Relaxed surfaces of TiV5C4 (C2/m)

Miller indices refer to the conventional cell with roughly a = 12.6 Å, b = 2.9 Å, c = 5.9 Å, beta = 106.4°. A slab's termination, or an adsorbate's site, needn't be the most stable one. Unless it was free, the lattice is the bulk crystal's, which may come from another functional.

A (11-2) slab (20 C, 5 Ti and 25 V atoms), relaxed in PBEsol:
50
Lattice="6.4648 0 0 2.8718 7.7275 0 0 0 23.0988" pbc="T T F"
C 7.134 2.034 7.242
C 4.465 0.697 7.315
C 2.17 5.696 7.316
C 4.841 7.019 7.372
Ti 9.314 7.706 7.411
V 5.225 2.501 7.531
V 2.532 1.174 7.577
V 7.894 3.896 7.586
V 6.776 6.518 7.628
V 4.102 5.245 7.721
V 4.541 0.689 9.423
Ti 7.111 1.918 9.517
C 5.155 2.622 9.478
C 7.799 3.931 9.46
V 5.862 4.486 9.527
V 8.568 5.832 9.498
V 4.742 7.093 9.46
C 9.309 7.679 9.507
C 2.613 1.226 9.552
V 3.225 3.148 9.583
V 6.337 0.027 11.549
V 2.566 1.311 11.522
V 5.207 2.657 11.477
Ti 7.773 3.89 11.549
C 5.805 4.597 11.509
C 8.436 5.887 11.495
C 7.109 1.894 11.604
C 3.275 3.183 11.589
V 3.874 5.124 11.622
V 6.514 6.469 11.577
V 5.856 4.633 13.516
C 6.468 6.555 13.547
C 6.236 0.102 13.592
V 4.339 0.688 13.639
V 6.977 1.949 13.601
V 3.218 3.295 13.572
C 7.746 3.85 13.639
C 3.925 5.159 13.621
Ti 8.434 5.863 13.582
V 4.54 7.092 13.676
V 4.978 2.536 15.378
V 2.304 1.263 15.471
V 7.651 3.885 15.513
V 6.548 6.606 15.522
V 3.856 5.28 15.568
Ti 6.231 0.074 15.688
C 4.239 0.762 15.726
C 6.91 2.084 15.783
C 4.615 7.084 15.784
C 8.411 5.747 15.857

A (100) slab (12 C, 3 Ti and 15 V atoms), relaxed in PBEsol:
30
Lattice="2.9077 0 0 0 5.8432 0 0 0 30.9888" pbc="T T F"
C 0 2.425 7.23
V 1.454 1.068 7.467
V 1.454 3.773 7.521
C 1.454 0.859 9.376
Ti 0 2.38 9.455
C 1.454 3.889 9.476
V 0 5.298 9.504
V 1.454 0.958 11.421
C 0 2.35 11.534
V 1.454 3.72 11.495
C 1.454 0.7 13.408
V 0 5.173 13.409
V 0 2.092 13.516
C 0 4.972 15.41
Ti 1.454 0.652 15.494
V 1.454 3.574 15.494
C 0 2.176 15.579
V 0 5.055 17.473
C 1.454 0.604 17.581
V 0 1.974 17.58
V 1.454 3.427 19.493
C 0 4.797 19.455
V 1.454 0.346 19.567
V 0 1.849 21.485
C 1.454 3.258 21.513
Ti 0 4.767 21.534
C 1.454 0.444 21.613
V 1.454 0.236 23.522
V 1.454 3.374 23.467
C 0 4.722 23.759

A (101) slab (20 C, 5 Ti and 25 V atoms), relaxed in PBEsol:
50
Lattice="2.9077 0 0 0 15.2745 0 0 0 26.1299" pbc="T T F"
C 1.581 0.652 8.229
V 0.127 2.032 8.322
Ti 1.581 9.545 8.393
V 1.581 4.575 8.485
V 0.127 12.04 8.477
V 0.127 7.073 8.608
V 0.127 14.714 8.573
C 1.581 13.094 9.303
C 1.581 2.851 9.399
C 0.127 5.378 9.538
C 0.127 10.391 9.527
C 1.581 7.884 9.644
V 1.581 1.092 10.615
V 1.581 11.339 10.639
Ti 0.127 3.626 10.707
V 1.581 6.132 10.738
V 0.127 8.764 10.707
V 0.127 13.717 10.747
C 0.127 1.871 11.845
C 1.581 14.682 11.794
C 0.127 12.029 11.851
C 1.581 4.442 11.967
V 0.127 0.173 12.908
V 1.581 2.692 12.953
V 0.127 5.334 13.038
Ti 1.581 12.972 13.038
V 1.581 7.977 13.124
V 0.127 10.495 13.169
C 1.581 6.227 14.109
C 0.127 8.798 14.232
C 0.127 13.914 14.225
C 1.581 11.262 14.282
V 1.581 4.536 15.339
V 0.127 12.226 15.33
V 0.127 1.905 15.37
Ti 0.127 7.042 15.37
V 1.581 14.605 15.438
V 1.581 9.577 15.462
C 1.581 2.784 16.432
C 0.127 0.278 16.55
C 0.127 5.291 16.538
C 1.581 7.818 16.678
C 1.581 12.849 16.774
V 0.127 3.596 17.469
V 0.127 11.23 17.503
V 1.581 6.094 17.592
V 0.127 13.904 17.6
Ti 1.581 1.123 17.683
V 0.127 8.637 17.754
C 1.581 10.017 17.848
